Relaxed surfaces of Ce2Mn2C3 (C2/m)

Miller indices refer to the conventional cell with roughly a = 10.3 Å, b = 3.3 Å, c = 5.6 Å, beta = 102.0°. A slab's termination, or an adsorbate's site, needn't be the most stable one. Unless it was free, the lattice is the bulk crystal's, which may come from another functional.

A (001) slab (9 C, 6 Ce and 6 Mn atoms), relaxed in PBEsol:
21
Lattice="3.3326 0 0 -1.6663 5.0241 0 0 0 30.0308" pbc="T T F"
Ce 0 4.423 7.887
C 1.666 2.324 8.397
Mn 0 1.737 9.076
C 1.666 5.007 9.572
Mn 1.666 3.273 10.139
C 0 2.587 10.801
Ce 1.666 0.612 11.405
Ce 0 3.246 13.208
C 1.666 1.272 13.809
Mn 0 0.585 14.483
C 1.666 3.87 15.015
Mn 1.666 2.131 15.548
C 0 1.444 16.222
Ce 0 4.494 16.823
Ce 0 2.103 18.626
C 1.666 0.129 19.229
Mn 1.666 4.467 19.892
C 1.666 2.733 20.459
Mn 1.666 0.979 20.955
C 0 0.392 21.634
Ce 0 3.316 22.144
